Relaxed structures: Co2Ga2Sn

Films of Co2Ga2Sn with (0001) faces were cut to different thicknesses. Each has the bulk's composition, and bare surfaces. Indices refer to the conventional cell of the ordered crystal (P-3m1). The in-plane lattice was held at the bulk's, and all atoms relaxed.

Co2Ga2Sn (P-3m1), relaxed in r2SCAN+rVV10:
{"group": "P-3m1", "cell": {"a": 4.169, "c": 4.857}, "sites": [["Co", "2d", "1/3", "2/3", 0.1441], ["Ga", "2d", "1/3", "2/3", 0.6337], ["Sn", "1a", 0, 0, 0]]}

The (0001) surface of Co2Ga2Sn (P-3m1), 4.9 Å film, relaxed in r2SCAN:
5
Lattice="4.1841 0 0 -2.092 3.6235 0 0 0 16.5579" pbc="T T F"
Ga 0 2.416 6.578
Co 2.092 1.208 7.469
Sn 0 0 8.279
Co 0 2.416 9.088
Ga 2.092 1.208 9.98

The (0001) surface of Co2Ga2Sn (P-3m1), 4.9 Å film, relaxed in PBEsol:
5
Lattice="4.1728 0 0 -2.0864 3.6138 0 0 0 16.5579" pbc="T T F"
Ga 0 2.409 6.577
Co 2.086 1.205 7.466
Sn 0 0 8.279
Co 0 2.409 9.092
Ga 2.086 1.205 9.981

The (0001) surface of Co2Ga2Sn (P-3m1), 4.9 Å film, relaxed in r2SCAN+rVV10:
5
Lattice="4.1692 0 0 -2.0846 3.6106 0 0 0 16.5579" pbc="T T F"
Ga 0 2.407 6.578
Co 2.085 1.204 7.469
Sn 0 0 8.279
Co 0 2.407 9.089
Ga 2.085 1.204 9.98

The (0001) surface of Co2Ga2Sn (P-3m1), 9.7 Å film, relaxed in r2SCAN:
10
Lattice="4.1841 0 0 -2.092 3.6235 0 0 0 21.416" pbc="T T F"
Ga 0 2.416 6.556
Co 2.092 1.208 7.531
Sn 0 0 8.203
Co 0 2.416 9.047
Ga 2.092 1.208 9.996
Ga 0 2.416 11.42
Co 2.092 1.208 12.369
Sn 0 0 13.213
Co 0 2.416 13.885
Ga 2.092 1.208 14.86

The (0001) surface of Co2Ga2Sn (P-3m1), 9.7 Å film, relaxed in PBEsol:
10
Lattice="4.1728 0 0 -2.0864 3.6138 0 0 0 21.416" pbc="T T F"
Ga 0 2.409 6.559
Co 2.086 1.205 7.533
Sn 0 0 8.222
Co 0 2.409 9.051
Ga 2.086 1.205 9.998
Ga 0 2.409 11.418
Co 2.086 1.205 12.365
Sn 0 0 13.194
Co 0 2.409 13.883
Ga 2.086 1.205 14.857

The (0001) surface of Co2Ga2Sn (P-3m1), 9.7 Å film, relaxed in r2SCAN+rVV10:
10
Lattice="4.1692 0 0 -2.0846 3.6106 0 0 0 21.416" pbc="T T F"
Ga 0 2.407 6.56
Co 2.085 1.204 7.535
Sn 0 0 8.215
Co 0 2.407 9.051
Ga 2.085 1.204 9.998
Ga 0 2.407 11.418
Co 2.085 1.204 12.365
Sn 0 0 13.201
Co 0 2.407 13.881
Ga 2.085 1.204 14.856

The (0001) surface of Co2Ga2Sn (P-3m1), 14.6 Å film, relaxed in r2SCAN:
15
Lattice="4.1841 0 0 -2.092 3.6235 0 0 0 26.2741" pbc="T T F"
Ga 0 2.416 6.541
Co 2.092 1.208 7.527
Sn 0 0 8.204
Co 0 2.416 9.024
Ga 2.092 1.208 10.011
Ga 0 2.416 11.383
Co 2.092 1.208 12.418
Sn 0 0 13.137
Co 0 2.416 13.856
Ga 2.092 1.208 14.891
Ga 0 2.416 16.263
Co 2.092 1.208 17.25
Sn 0 0 18.07
Co 0 2.416 18.747
Ga 2.092 1.208 19.733

The (0001) surface of Co2Ga2Sn (P-3m1), 14.6 Å film, relaxed in PBEsol:
15
Lattice="4.1728 0 0 -2.0864 3.6138 0 0 0 26.2741" pbc="T T F"
Ga 0 2.409 6.552
Co 2.086 1.205 7.538
Sn 0 0 8.23
Co 0 2.409 9.033
Ga 2.086 1.205 10.019
Ga 0 2.409 11.389
Co 2.086 1.205 12.419
Sn 0 0 13.137
Co 0 2.409 13.855
Ga 2.086 1.205 14.885
Ga 0 2.409 16.255
Co 2.086 1.205 17.241
Sn 0 0 18.044
Co 0 2.409 18.736
Ga 2.086 1.205 19.722

The (0001) surface of Co2Ga2Sn (P-3m1), 14.6 Å film, relaxed in r2SCAN+rVV10:
15
Lattice="4.1692 0 0 -2.0846 3.6106 0 0 0 26.2741" pbc="T T F"
Ga 0 2.407 6.553
Co 2.085 1.204 7.538
Sn 0 0 8.223
Co 0 2.407 9.035
Ga 2.085 1.204 10.02
Ga 0 2.407 11.387
Co 2.085 1.204 12.419
Sn 0 0 13.137
Co 0 2.407 13.855
Ga 2.085 1.204 14.887
Ga 0 2.407 16.254
Co 2.085 1.204 17.239
Sn 0 0 18.051
Co 0 2.407 18.736
Ga 2.085 1.204 19.721
